Relaxed structures from a DFT study of the C11b MoSi2(110) / 11.3 F atoms per nm² / C11b MoSi2(110) junction

They can include metastable forms and reference structures, such as a clean host or a free molecule. Learned potentials proposed many of the starting structures, and made any amorphous part.

The stack (F8Mo41Si82), relaxed in r2SCAN under constraints:
131
Lattice="9.0348 0 0 4.4962 7.8366 0 0 0 38" pbc="T T F"
Si 1.114 0.645 6.5
Si 5.632 0.645 6.5
Mo 3.383 1.959 6.5
Mo 7.9 1.959 6.5
Si 5.651 3.273 6.5
Si 10.169 3.273 6.5
Si 3.362 4.564 6.5
Si 7.88 4.564 6.5
Mo 5.631 5.877 6.5
Mo 10.148 5.877 6.5
Si 7.899 7.191 6.5
Si 12.417 7.191 6.5
Mo 0 0 8.764
Mo 4.517 0 8.764
Si 2.268 1.314 8.764
Si 6.786 1.314 8.764
Si 4.497 2.604 8.764
Si 9.014 2.604 8.764
Mo 2.248 3.918 8.764
Mo 6.765 3.918 8.764
Si 4.517 5.232 8.764
Si 9.034 5.232 8.764
Si 6.745 6.523 8.764
Si 11.262 6.523 8.764
Si 5.637 0.648 11.026
Si 1.12 0.651 11.028
Mo 3.383 1.959 11.026
Mo 7.9 1.959 11.022
Si 5.645 3.268 11.026
Si 10.164 3.269 11.029
Si 3.366 4.565 11.026
Si 7.887 4.565 11.026
Mo 5.63 5.877 11.026
Mo 10.149 5.876 11.025
Si 7.895 7.188 11.024
Si 12.41 7.189 11.028
Mo 9.03 0.01 13.273
Si 2.272 1.315 13.32
Si 6.79 1.316 13.313
Si 4.493 2.6 13.316
Si 9.011 2.602 13.318
Mo 2.25 3.915 13.282
Mo 6.77 3.91 13.269
Si 4.517 5.233 13.302
Si 9.038 5.232 13.313
Si 6.742 6.522 13.299
Si 11.26 6.52 13.314
Mo 9.015 7.834 13.278
Mo 5.628 5.879 15.446
Si 1.098 0.624 15.544
Si 5.632 0.622 15.514
Mo 3.395 1.952 15.516
Mo 7.896 1.966 15.514
Si 5.658 3.304 15.524
Si 10.196 3.267 15.534
Si 3.348 4.553 15.539
Si 7.843 4.57 15.526
Mo 10.137 5.871 15.505
Si 7.9 7.191 15.52
Si 12.44 7.191 15.534
F 7.795 2.14 17.837
F 3.627 1.731 17.938
F 9.921 5.736 17.892
F 5.14 3.564 18.46
F 3.278 5.651 18.457
F 0.528 0.602 18.563
F 9.943 3.048 18.562
F 11.014 7.765 18.669
Si 8.868 1.96 19.102
Si 10.937 6.143 19.132
Si 4.496 2.298 19.24
Mo 6.055 0.903 20.679
Si 1.511 0.835 21.52
Mo 8.257 2.127 21.505
Si 6.073 3.48 21.524
Si 10.605 3.494 21.451
Si 8.274 4.744 21.471
Si 3.778 4.754 21.48
Mo 10.572 6.057 21.532
Si 8.357 7.409 21.463
Si 12.811 7.365 21.517
Mo 3.796 2.195 21.561
Mo 6.034 6.078 21.596
Mo 4.931 0.182 23.749
Si 2.667 1.503 23.734
Si 7.153 1.481 23.709
Si 4.915 2.793 23.723
Si 9.421 2.801 23.729
Si 4.917 5.425 23.735
Si 9.427 5.415 23.729
Si 7.16 6.721 23.724
Si 11.67 6.732 23.717
Mo 0.405 0.207 23.775
Mo 2.648 4.117 23.765
Mo 7.181 4.105 23.777
Si 1.522 0.84 26.007
Si 6.038 0.835 25.994
Mo 3.788 2.147 26.027
Mo 8.302 2.148 26.026
Si 6.052 3.455 26.002
Si 10.569 3.462 25.995
Si 3.768 4.754 25.997
Si 8.291 4.756 26.007
Mo 6.033 6.066 26.018
Mo 10.551 6.069 26.028
Si 8.303 7.381 25.979
Si 12.811 7.383 26.002
Mo 0.404 0.189 28.27
Mo 4.921 0.189 28.27
Si 2.672 1.503 28.27
Si 7.19 1.503 28.27
Si 4.901 2.794 28.27
Si 9.418 2.794 28.27
Mo 2.652 4.107 28.27
Mo 7.169 4.107 28.27
Si 4.92 5.421 28.27
Si 9.438 5.421 28.27
Si 7.149 6.712 28.27
Si 11.666 6.712 28.27
Si 1.518 0.834 30.534
Si 6.035 0.834 30.534
Mo 3.786 2.148 30.534
Mo 8.304 2.148 30.534
Si 6.055 3.462 30.534
Si 10.572 3.462 30.534
Si 3.766 4.753 30.534
Si 8.283 4.753 30.534
Mo 6.035 6.067 30.534
Mo 10.552 6.067 30.534
Si 8.303 7.38 30.534
Si 12.82 7.38 30.534

The stack (F8Mo41Si82), relaxed in r2SCAN under constraints:
131
Lattice="9.0348 0 0 4.4962 7.8366 0 0 0 38" pbc="T T F"
Si 1.114 0.645 6.5
Si 5.632 0.645 6.5
Mo 3.383 1.959 6.5
Mo 7.9 1.959 6.5
Si 5.651 3.273 6.5
Si 10.169 3.273 6.5
Si 3.362 4.564 6.5
Si 7.88 4.564 6.5
Mo 5.631 5.877 6.5
Mo 10.148 5.877 6.5
Si 7.899 7.191 6.5
Si 12.417 7.191 6.5
Mo 0 0 8.764
Mo 4.517 0 8.764
Si 2.268 1.314 8.764
Si 6.786 1.314 8.764
Si 4.497 2.604 8.764
Si 9.014 2.604 8.764
Mo 2.248 3.918 8.764
Mo 6.765 3.918 8.764
Si 4.517 5.232 8.764
Si 9.034 5.232 8.764
Si 6.745 6.523 8.764
Si 11.262 6.523 8.764
Si 5.637 0.649 11.022
Si 1.118 0.654 11.029
Mo 3.38 1.964 11.018
Mo 7.904 1.962 11.011
Si 5.648 3.268 11.036
Si 10.166 3.272 11.039
Si 3.363 4.564 11.035
Si 7.889 4.561 11.032
Mo 5.631 5.877 11.021
Mo 10.151 5.873 11.018
Si 7.89 7.185 11.018
Si 12.411 7.19 11.032
Mo 4.514 -0.001 13.237
Mo 9.02 0.007 13.271
Si 2.253 1.313 13.317
Si 6.782 1.313 13.277
Si 4.497 2.601 13.305
Si 9.062 2.631 13.339
Mo 6.763 3.903 13.277
Mo 11.268 3.91 13.305
Si 4.507 5.227 13.31
Si 9.023 5.217 13.324
Si 6.75 6.525 13.294
Si 11.257 6.526 13.299
Mo 5.634 5.881 15.431
Si 5.587 0.632 15.462
Mo 3.364 1.954 15.48
Mo 7.917 1.966 15.518
Si 5.668 3.299 15.54
Mo 10.136 5.862 15.476
Si 7.905 7.191 15.504
Si 12.446 7.181 15.515
Si 1.14 0.63 15.579
Si 3.349 4.558 15.557
Si 7.877 4.583 15.615
Mo 10.153 3.263 16.042
Si 7.695 1.517 17.893
F 3.679 2.104 17.992
F 10.464 6.155 18.001
F 10.61 3.303 18.239
F 8.386 7.346 18.438
F 6.147 0.747 18.454
F 3.747 4.515 18.463
F 8.6 0.422 18.645
F 7.603 2.657 19.075
Si 3.058 3.183 19.07
Si 9.792 7.081 19.166
Si 3.165 0.262 21.479
Si 9.903 1.522 21.518
Si 5.37 1.55 21.491
Mo 7.667 2.831 21.549
Mo 3.135 2.861 21.52
Si 5.431 4.194 21.49
Si 9.933 4.191 21.466
Si 7.619 5.451 21.482
Si 12.156 5.464 21.485
Si 7.709 0.243 21.555
Mo 5.397 6.772 21.604
Mo 9.923 6.785 21.551
Si 2.025 2.206 23.74
Si 6.556 2.211 23.728
Si 4.268 3.503 23.728
Si 8.777 3.497 23.722
Si 4.285 6.127 23.74
Si 8.787 6.119 23.74
Si 6.509 7.417 23.74
Mo 4.281 0.896 23.753
Mo 8.799 0.902 23.799
Mo 6.535 4.806 23.777
Mo 11.047 4.811 23.751
Si 11.035 7.422 23.758
Si 3.166 0.249 26.011
Si 7.68 0.248 26.023
Si 0.886 1.546 26.022
Si 5.399 1.543 26.008
Mo 3.148 2.854 26.029
Mo 7.665 2.855 26.026
Si 5.411 4.163 26.015
Si 9.931 4.166 26.007
Si 7.65 5.459 26.017
Si 12.164 5.458 26.009
Mo 5.397 6.77 26.024
Mo 9.912 6.772 26.03
Mo 4.282 0.895 28.28
Mo 8.8 0.895 28.28
Si 2.034 2.209 28.28
Si 6.551 2.209 28.28
Si 4.262 3.5 28.28
Si 8.779 3.5 28.28
Mo 6.531 4.814 28.28
Mo 11.048 4.814 28.28
Si 4.282 6.127 28.28
Si 8.799 6.127 28.28
Si 6.51 7.418 28.28
Si 11.028 7.418 28.28
Si 3.168 0.25 30.544
Si 7.686 0.25 30.544
Si 5.397 1.541 30.544
Si 9.914 1.541 30.544
Mo 3.148 2.854 30.544
Mo 7.665 2.854 30.544
Si 5.416 4.168 30.544
Si 9.934 4.168 30.544
Si 7.645 5.459 30.544
Si 12.162 5.459 30.544
Mo 5.396 6.773 30.544
Mo 9.913 6.773 30.544

The stack (F8Mo41Si82), relaxed in r2SCAN under constraints:
131
Lattice="9.0348 0 0 4.4962 7.8366 0 0 0 38" pbc="T T F"
Si 1.114 0.645 6.5
Si 5.632 0.645 6.5
Mo 3.383 1.959 6.5
Mo 7.9 1.959 6.5
Si 5.651 3.273 6.5
Si 10.169 3.273 6.5
Si 3.362 4.564 6.5
Si 7.88 4.564 6.5
Mo 5.631 5.877 6.5
Mo 10.148 5.877 6.5
Si 7.899 7.191 6.5
Si 12.417 7.191 6.5
Mo 0 0 8.764
Mo 4.517 0 8.764
Si 2.268 1.314 8.764
Si 6.786 1.314 8.764
Si 4.497 2.604 8.764
Si 9.014 2.604 8.764
Mo 2.248 3.918 8.764
Mo 6.765 3.918 8.764
Si 4.517 5.232 8.764
Si 9.034 5.232 8.764
Si 6.745 6.523 8.764
Si 11.262 6.523 8.764
Si 1.121 0.649 11.027
Si 5.638 0.646 11.029
Mo 3.383 1.96 11.029
Mo 7.901 1.959 11.022
Si 5.646 3.269 11.027
Si 10.163 3.271 11.032
Si 3.367 4.567 11.032
Si 7.884 4.564 11.024
Mo 5.632 5.876 11.022
Mo 10.149 5.876 11.018
Si 7.896 7.187 11.029
Si 12.416 7.189 11.024
Mo 0.007 0.001 13.268
Si 2.271 1.312 13.308
Si 6.794 1.313 13.313
Si 4.498 2.602 13.308
Si 9.014 2.601 13.323
Mo 6.764 3.913 13.27
Mo 11.277 3.929 13.289
Si 4.521 5.232 13.319
Si 9.024 5.225 13.287
Si 6.744 6.518 13.314
Si 11.275 6.53 13.289
Mo 9.022 7.823 13.282
Si 1.108 0.634 15.533
Si 5.62 0.659 15.538
Mo 3.387 1.953 15.455
Mo 7.906 1.953 15.503
Si 5.663 3.272 15.525
Si 7.868 4.554 15.527
Mo 5.63 5.867 15.494
Mo 10.153 5.884 15.508
Si 7.9 7.205 15.549
Si 12.437 7.198 15.528
Si 10.195 3.278 15.571
Si 3.348 4.542 15.562
Si 10.012 6.255 17.837
F 7.959 2.03 17.919
F 5.445 5.787 17.925
F 7.739 5.221 18.544
F 0.926 0.809 18.585
F 9.38 7.506 18.598
F 12.217 7.528 18.593
F 5.918 3.529 18.836
F 10.486 5.396 19.137
Si 8.464 1.041 19.16
Si 6.25 5.16 19.212
Mo 5.969 2.859 20.946
Si 5.939 0.25 21.522
Si 10.523 2.873 21.544
Si 3.683 4.173 21.527
Si 8.196 4.152 21.54
Si 12.744 6.794 21.541
Si 1.473 0.249 21.556
Mo 3.766 1.608 21.648
Mo 8.179 1.57 21.575
Mo 5.947 5.493 21.598
Mo 10.465 5.486 21.615
Si 8.238 6.832 21.565
Si 4.856 2.242 23.732
Si 2.598 0.936 23.81
Si 7.082 0.926 23.782
Si 9.344 2.224 23.789
Mo 2.554 3.539 23.836
Mo 7.075 3.535 23.788
Si 4.818 4.832 23.792
Si 9.348 4.846 23.773
Si 7.074 6.149 23.795
Si 11.583 6.141 23.778
Mo 9.335 7.441 23.844
Mo 4.821 7.462 23.804
Si 5.968 2.888 26.043
Si 8.197 4.18 26.043
Si 1.435 0.263 26.057
Si 5.955 0.268 26.061
Mo 3.703 1.577 26.075
Mo 8.217 1.576 26.077
Si 10.48 2.887 26.06
Si 3.687 4.18 26.06
Mo 5.948 5.493 26.078
Mo 10.468 5.493 26.077
Si 8.213 6.803 26.062
Si 12.73 6.805 26.056
Si 2.587 0.929 28.325
Si 7.105 0.929 28.325
Si 4.816 2.22 28.325
Si 9.333 2.22 28.325
Mo 2.567 3.534 28.325
Mo 7.084 3.534 28.325
Si 4.835 4.848 28.325
Si 9.353 4.848 28.325
Si 7.064 6.138 28.325
Si 11.581 6.138 28.325
Mo 4.815 7.452 28.325
Mo 9.332 7.452 28.325
Si 1.433 0.261 30.589
Si 5.95 0.261 30.589
Mo 3.701 1.575 30.589
Mo 8.219 1.575 30.589
Si 5.97 2.889 30.589
Si 10.487 2.889 30.589
Si 3.681 4.179 30.589
Si 8.198 4.179 30.589
Mo 5.95 5.493 30.589
Mo 10.467 5.493 30.589
Si 8.218 6.807 30.589
Si 12.735 6.807 30.589

The stack (F8Mo41Si82), relaxed in r2SCAN under constraints:
131
Lattice="9.0348 0 0 4.4962 7.8366 0 0 0 38" pbc="T T F"
Si 1.114 0.645 6.5
Si 5.632 0.645 6.5
Mo 3.383 1.959 6.5
Mo 7.9 1.959 6.5
Si 5.651 3.273 6.5
Si 10.169 3.273 6.5
Si 3.362 4.564 6.5
Si 7.88 4.564 6.5
Mo 5.631 5.877 6.5
Mo 10.148 5.877 6.5
Si 7.899 7.191 6.5
Si 12.417 7.191 6.5
Mo 0 0 8.764
Mo 4.517 0 8.764
Si 2.268 1.314 8.764
Si 6.786 1.314 8.764
Si 4.497 2.604 8.764
Si 9.014 2.604 8.764
Mo 2.248 3.918 8.764
Mo 6.765 3.918 8.764
Si 4.517 5.232 8.764
Si 9.034 5.232 8.764
Si 6.745 6.523 8.764
Si 11.262 6.523 8.764
Si 1.116 0.647 11.029
Si 5.636 0.647 11.035
Mo 3.383 1.956 11.026
Mo 7.896 1.962 11.019
Si 5.644 3.272 11.031
Si 10.161 3.273 11.027
Si 3.365 4.567 11.024
Si 7.879 4.569 11.03
Mo 5.629 5.879 11.013
Mo 10.146 5.88 11.015
Si 7.897 7.187 11.03
Si 12.412 7.192 11.028
Mo 9.03 0.008 13.27
Si 2.27 1.314 13.304
Si 6.777 1.316 13.327
Si 4.496 2.607 13.31
Si 8.999 2.605 13.298
Mo 6.752 3.922 13.275
Mo 11.272 3.926 13.263
Si 4.506 5.239 13.304
Si 9.027 5.226 13.311
Si 6.749 6.535 13.302
Si 11.264 6.522 13.294
Mo 9.023 7.825 13.289
Si 1.115 0.646 15.522
Mo 3.383 1.96 15.45
Mo 7.901 1.978 15.489
Si 10.179 3.238 15.482
Si 3.367 4.544 15.539
Si 7.823 4.588 15.541
Mo 10.148 5.826 15.536
Mo 5.603 5.914 15.498
Si 12.393 7.212 15.528
Si 5.601 0.626 15.595
Si 5.656 3.305 15.564
Si 7.911 7.2 15.589
F 8.062 2.106 17.869
Si 10.189 5.145 17.87
Si 5.061 6.197 17.915
F 13.163 7.428 18.406
F 10.844 3.805 18.474
F 4.165 4.992 18.519
F 8.523 4.431 18.57
F 6.326 3.469 18.958
F 6.19 6.34 19.118
F 10.31 6.128 19.174
Si 7.885 2.944 19.262
Mo 5.869 3.601 21.204
Si 5.891 0.959 21.502
Si 3.594 4.896 21.482
Si 12.692 7.536 21.53
Si 1.355 1.002 21.577
Mo 8.174 2.3 21.585
Si 10.465 3.603 21.568
Si 8.14 4.912 21.591
Mo 5.888 6.187 21.595
Mo 10.397 6.203 21.623
Si 8.173 7.547 21.581
Mo 3.678 2.312 21.667
Mo 0.253 0.344 23.82
Mo 4.765 0.32 23.841
Si 7.009 1.643 23.787
Si 2.526 1.652 23.824
Si 9.283 2.944 23.807
Si 4.776 2.957 23.762
Mo 7.01 4.245 23.8
Mo 2.493 4.264 23.847
Si 4.756 5.552 23.768
Si 9.289 5.567 23.796
Si 6.993 6.862 23.794
Si 11.525 6.863 23.78
Si 1.365 0.985 26.07
Si 5.887 0.987 26.071
Mo 3.636 2.298 26.083
Mo 8.148 2.299 26.085
Si 5.898 3.609 26.062
Si 10.415 3.608 26.07
Si 3.62 4.906 26.069
Si 8.128 4.9 26.067
Mo 5.88 6.213 26.078
Mo 10.398 6.217 26.084
Si 8.142 7.525 26.067
Si 12.659 7.526 26.067
Mo 0.247 0.34 28.334
Mo 4.764 0.34 28.334
Si 2.515 1.654 28.334
Si 7.033 1.654 28.334
Si 4.744 2.944 28.334
Si 9.261 2.944 28.334
Mo 2.495 4.258 28.334
Mo 7.012 4.258 28.334
Si 4.763 5.572 28.334
Si 9.281 5.572 28.334
Si 6.992 6.863 28.334
Si 11.509 6.863 28.334
Si 1.361 0.985 30.598
Si 5.878 0.985 30.598
Mo 3.629 2.299 30.598
Mo 8.147 2.299 30.598
Si 5.898 3.613 30.598
Si 10.415 3.613 30.598
Si 3.609 4.903 30.598
Si 8.126 4.903 30.598
Mo 5.877 6.217 30.598
Mo 10.395 6.217 30.598
Si 8.146 7.531 30.598
Si 12.663 7.531 30.598

The stack (F8Mo41Si82), relaxed in r2SCAN under constraints:
131
Lattice="9.0348 0 0 4.4962 7.8366 0 0 0 38" pbc="T T F"
Si 1.114 0.645 6.5
Si 5.632 0.645 6.5
Mo 3.383 1.959 6.5
Mo 7.9 1.959 6.5
Si 5.651 3.273 6.5
Si 10.169 3.273 6.5
Si 3.362 4.564 6.5
Si 7.88 4.564 6.5
Mo 5.631 5.877 6.5
Mo 10.148 5.877 6.5
Si 7.899 7.191 6.5
Si 12.417 7.191 6.5
Mo 0 0 8.764
Mo 4.517 0 8.764
Si 2.268 1.314 8.764
Si 6.786 1.314 8.764
Si 4.497 2.604 8.764
Si 9.014 2.604 8.764
Mo 2.248 3.918 8.764
Mo 6.765 3.918 8.764
Si 4.517 5.232 8.764
Si 9.034 5.232 8.764
Si 6.745 6.523 8.764
Si 11.262 6.523 8.764
Si 5.639 0.647 11.028
Mo 3.383 1.958 11.018
Mo 7.899 1.959 11.019
Si 5.644 3.269 11.021
Si 10.166 3.269 11.021
Si 3.37 4.569 11.03
Si 7.888 4.569 11.021
Mo 5.632 5.874 11.016
Mo 10.152 5.879 11.023
Si 7.895 7.189 11.025
Si 12.412 7.185 11.031
Si 1.117 0.643 11.05
Mo 6.765 3.923 13.25
Mo 4.521 0.002 13.273
Si 2.272 1.313 13.321
Si 6.799 1.301 13.306
Si 4.494 2.603 13.296
Si 9.014 2.599 13.292
Mo 2.255 3.92 13.271
Si 4.522 5.247 13.321
Si 9.038 5.234 13.3
Si 6.741 6.518 13.308
Si 11.272 6.526 13.349
Mo 4.513 7.834 13.27
Mo 7.895 1.972 15.448
Si 1.059 0.617 15.536
Si 5.651 0.613 15.517
Mo 3.383 1.969 15.51
Si 5.661 3.253 15.48
Si 10.177 3.26 15.487
Si 7.872 4.532 15.485
Si 3.343 4.599 15.504
Mo 5.655 5.846 15.513
Mo 10.115 5.853 15.501
Si 7.908 7.212 15.497
Si 12.417 7.207 15.945
F 12.361 7.199 17.586
F 3.237 2.005 17.907
F 5.729 5.715 17.89
F 10.059 5.713 17.864
F 6.53 3.466 18.382
F 9.262 3.47 18.413
F 5.377 0.98 18.503
F 7.804 7.438 18.544
Si 3.886 1.061 19.103
Si 6.322 4.851 19.168
Si 9.525 4.869 19.185
Mo 7.934 6.282 20.627
Si 10.283 2.438 21.421
Si 3.434 3.747 21.424
Si 12.542 6.367 21.42
Mo 3.485 1.157 21.505
Si 5.767 2.469 21.472
Mo 10.222 5.02 21.503
Mo 5.778 5.086 21.518
Si 10.188 7.623 21.466
Si 5.716 7.688 21.458
Mo 7.985 1.132 21.562
Si 8.003 3.703 21.566
Si 2.356 0.468 23.693
Si 6.876 0.485 23.702
Si 4.6 1.791 23.699
Si 9.119 1.776 23.694
Mo 2.345 3.093 23.724
Si 4.599 4.4 23.724
Si 9.128 4.415 23.717
Si 6.878 5.716 23.713
Si 11.361 5.71 23.683
Mo 4.589 6.997 23.733
Mo 9.096 7.02 23.716
Mo 6.851 3.101 23.76
Mo 3.479 1.129 25.994
Mo 7.999 1.131 25.985
Si 5.739 2.442 25.988
Si 10.263 2.443 25.969
Si 3.457 3.737 25.971
Si 7.979 3.742 25.982
Mo 5.726 5.05 25.996
Mo 10.244 5.051 25.998
Si 7.993 6.366 25.979
Si 12.508 6.359 25.977
Si 5.713 7.653 25.972
Si 10.224 7.653 25.953
Si 2.365 0.485 28.242
Si 6.882 0.485 28.242
Si 4.593 1.775 28.242
Si 9.111 1.775 28.242
Mo 2.344 3.089 28.242
Mo 6.862 3.089 28.242
Si 4.613 4.403 28.242
Si 9.13 4.403 28.242
Si 6.841 5.694 28.242
Si 11.359 5.694 28.242
Mo 4.592 7.008 28.242
Mo 9.11 7.008 28.242
Mo 3.479 1.13 30.506
Mo 7.996 1.13 30.506
Si 5.747 2.444 30.506
Si 10.265 2.444 30.506
Si 3.459 3.735 30.506
Si 7.976 3.735 30.506
Mo 5.727 5.048 30.506
Mo 10.244 5.048 30.506
Si 7.995 6.362 30.506
Si 12.513 6.362 30.506
Si 5.707 7.653 30.506
Si 10.224 7.653 30.506

The stack (F8Mo41Si82), relaxed in r2SCAN under constraints:
131
Lattice="9.0348 0 0 4.4962 7.8366 0 0 0 38" pbc="T T F"
Si 1.114 0.645 6.5
Si 5.632 0.645 6.5
Mo 3.383 1.959 6.5
Mo 7.9 1.959 6.5
Si 5.651 3.273 6.5
Si 10.169 3.273 6.5
Si 3.362 4.564 6.5
Si 7.88 4.564 6.5
Mo 5.631 5.877 6.5
Mo 10.148 5.877 6.5
Si 7.899 7.191 6.5
Si 12.417 7.191 6.5
Mo 0 0 8.764
Mo 4.517 0 8.764
Si 2.268 1.314 8.764
Si 6.786 1.314 8.764
Si 4.497 2.604 8.764
Si 9.014 2.604 8.764
Mo 2.248 3.918 8.764
Mo 6.765 3.918 8.764
Si 4.517 5.232 8.764
Si 9.034 5.232 8.764
Si 6.745 6.523 8.764
Si 11.262 6.523 8.764
Si 1.121 0.65 11.027
Si 5.639 0.651 11.029
Mo 3.381 1.964 11.016
Mo 7.903 1.961 11.02
Si 5.645 3.272 11.035
Si 10.164 3.271 11.04
Si 3.366 4.564 11.036
Si 7.883 4.566 11.034
Mo 5.629 5.877 11.015
Mo 10.15 5.871 11.011
Si 7.895 7.187 11.027
Si 12.413 7.187 11.022
Mo 4.518 0.013 13.243
Si 2.273 1.301 13.311
Si 6.786 1.321 13.316
Si 4.501 2.606 13.315
Si 9.012 2.606 13.323
Mo 2.249 3.913 13.299
Mo 6.765 3.926 13.278
Si 4.504 5.227 13.32
Si 9.022 5.232 13.323
Si 6.742 6.522 13.297
Si 11.266 6.533 13.265
Mo 13.527 7.832 13.265
Si 1.083 0.59 15.547
Si 5.648 0.61 15.52
Mo 3.425 1.911 15.484
Mo 7.919 1.963 15.485
Si 5.638 3.256 15.54
Mo 5.589 5.884 15.481
Mo 10.098 5.875 15.49
Si 7.88 7.204 15.515
Si 12.379 7.222 15.516
Si 10.251 3.053 15.563
Si 3.297 4.585 15.611
Si 7.771 4.604 15.603
Mo 9.529 4.425 17.362
F 3.36 1.894 17.832
F 5.557 5.858 17.848
F 5.468 3.473 18.359
F 7.717 7.358 18.401
F 5.413 0.686 18.519
F 7.636 4.631 18.568
Si 3.883 0.865 19.022
Si 6.041 4.821 19.038
F 10.208 5.216 19.141
F 9.943 2.55 19.236
Si 10.276 2.563 20.889
Mo 10.194 5.242 21.328
Si 1.17 0.003 21.369
Mo 3.467 1.292 21.423
Si 5.72 2.62 21.385
Si 3.391 3.852 21.356
Si 7.959 3.858 21.434
Mo 5.702 5.22 21.427
Si 7.949 6.544 21.39
Si 12.527 6.534 21.371
Si 10.179 7.824 21.4
Mo 7.939 1.293 21.456
Si 2.315 0.671 23.603
Si 6.849 0.66 23.616
Si 4.562 1.955 23.615
Si 9.086 1.955 23.569
Mo 2.311 3.275 23.638
Mo 6.828 3.273 23.65
Si 4.566 4.57 23.616
Si 9.117 4.577 23.582
Si 6.813 5.874 23.625
Si 11.32 5.864 23.574
Mo 4.557 7.174 23.64
Mo 9.083 7.178 23.645
Mo 3.443 1.301 25.901
Mo 7.964 1.305 25.885
Si 5.706 2.618 25.891
Si 10.224 2.614 25.875
Si 3.418 3.908 25.855
Si 7.949 3.914 25.875
Mo 5.691 5.223 25.903
Mo 10.206 5.224 25.896
Si 7.957 6.535 25.882
Si 12.471 6.528 25.88
Si 5.676 7.829 25.878
Si 10.194 7.828 25.88
Si 2.328 0.659 28.146
Si 6.845 0.659 28.146
Si 4.556 1.95 28.146
Si 9.074 1.95 28.146
Mo 2.308 3.263 28.146
Mo 6.825 3.263 28.146
Si 4.576 4.577 28.146
Si 9.093 4.577 28.146
Si 6.805 5.868 28.146
Si 11.322 5.868 28.146
Mo 4.556 7.182 28.146
Mo 9.073 7.182 28.146
Mo 3.442 1.304 30.41
Mo 7.96 1.304 30.41
Si 5.711 2.618 30.41
Si 10.228 2.618 30.41
Si 3.422 3.909 30.41
Si 7.939 3.909 30.41
Mo 5.69 5.223 30.41
Mo 10.208 5.223 30.41
Si 7.959 6.536 30.41
Si 12.476 6.536 30.41
Si 5.67 7.827 30.41
Si 10.187 7.827 30.41

The stack (F8Mo40Si80), relaxed in r2SCAN under constraints:
128
Lattice="9.0348 0 0 4.4962 7.8366 0 0 0 38" pbc="T T F"
Si 1.114 0.645 6.5
Si 5.632 0.645 6.5
Mo 3.383 1.959 6.5
Mo 7.9 1.959 6.5
Si 5.651 3.273 6.5
Si 10.169 3.273 6.5
Si 3.362 4.564 6.5
Si 7.88 4.564 6.5
Mo 5.631 5.877 6.5
Mo 10.148 5.877 6.5
Si 7.899 7.191 6.5
Si 12.417 7.191 6.5
Mo 0 0 8.764
Mo 4.517 0 8.764
Si 2.268 1.314 8.764
Si 6.786 1.314 8.764
Si 4.497 2.604 8.764
Si 9.014 2.604 8.764
Mo 2.248 3.918 8.764
Mo 6.765 3.918 8.764
Si 4.517 5.232 8.764
Si 9.034 5.232 8.764
Si 6.745 6.523 8.764
Si 11.262 6.523 8.764
Mo 3.385 1.96 11.004
Mo 7.903 1.96 11.004
Si 5.645 3.269 11.025
Si 10.162 3.269 11.025
Mo 5.633 5.879 11.004
Mo 10.151 5.879 11.004
Si 7.893 7.187 11.025
Si 12.41 7.187 11.025
Si 1.119 0.648 11.053
Si 5.636 0.648 11.053
Si 3.367 4.566 11.053
Si 7.885 4.566 11.053
Mo 0.01 0.006 13.254
Mo 4.528 0.006 13.254
Si 2.277 1.319 13.305
Si 6.794 1.319 13.305
Si 4.506 2.61 13.325
Si 9.024 2.61 13.325
Mo 2.258 3.924 13.254
Mo 6.776 3.924 13.254
Si 4.525 5.237 13.305
Si 9.042 5.237 13.305
Si 6.754 6.528 13.325
Si 11.272 6.528 13.325
Si 1.103 0.638 15.466
Si 5.62 0.638 15.466
Mo 3.368 1.95 15.483
Mo 7.885 1.95 15.483
Si 3.351 4.557 15.466
Si 7.868 4.557 15.466
Mo 5.616 5.868 15.483
Mo 10.133 5.868 15.483
Si 5.635 3.263 15.767
Si 10.153 3.263 15.767
Si 7.883 7.182 15.767
Si 12.401 7.182 15.767
F 5.583 3.233 17.498
F 10.101 3.233 17.498
F 7.831 7.152 17.498
F 12.349 7.152 17.498
F 3.333 1.93 17.702
F 7.85 1.93 17.702
F 5.581 5.848 17.702
F 10.098 5.848 17.702
Si 3.281 1.9 19.433
Si 7.798 1.9 19.433
Si 5.529 5.818 19.433
Si 10.047 5.818 19.433
Si 1.048 0.607 19.733
Si 5.566 0.607 19.733
Mo 5.549 3.213 19.716
Mo 10.066 3.213 19.716
Si 3.296 4.525 19.733
Si 7.814 4.525 19.733
Mo 7.797 7.132 19.716
Mo 12.314 7.132 19.716
Mo 2.141 1.24 21.946
Mo 6.658 1.24 21.946
Si 4.41 2.554 21.875
Si 8.927 2.554 21.875
Si 6.639 3.845 21.894
Si 11.157 3.845 21.894
Mo 4.389 5.158 21.946
Mo 8.906 5.158 21.946
Si 6.658 6.472 21.875
Si 11.175 6.472 21.875
Si 8.887 7.763 21.894
Si 13.405 7.763 21.894
Si 1.032 0.597 24.147
Si 5.549 0.597 24.147
Si 3.28 4.516 24.147
Si 7.797 4.516 24.147
Si 3.271 1.895 24.174
Si 7.789 1.895 24.174
Mo 5.531 3.203 24.195
Mo 10.048 3.203 24.195
Si 5.519 5.813 24.174
Si 10.037 5.813 24.174
Mo 7.779 7.122 24.195
Mo 12.296 7.122 24.195
Mo 2.15 1.246 26.436
Mo 6.668 1.246 26.436
Si 4.419 2.559 26.436
Si 8.936 2.559 26.436
Si 6.647 3.85 26.436
Si 11.165 3.85 26.436
Mo 4.398 5.164 26.436
Mo 8.916 5.164 26.436
Si 6.667 6.478 26.436
Si 11.184 6.478 26.436
Si 8.895 7.768 26.436
Si 13.413 7.768 26.436
Si 1.036 0.6 28.7
Si 5.554 0.6 28.7
Si 3.265 1.891 28.7
Si 7.782 1.891 28.7
Mo 5.533 3.205 28.7
Mo 10.051 3.205 28.7
Si 3.284 4.519 28.7
Si 7.802 4.519 28.7
Si 5.513 5.809 28.7
Si 10.03 5.809 28.7
Mo 7.781 7.123 28.7
Mo 12.299 7.123 28.7
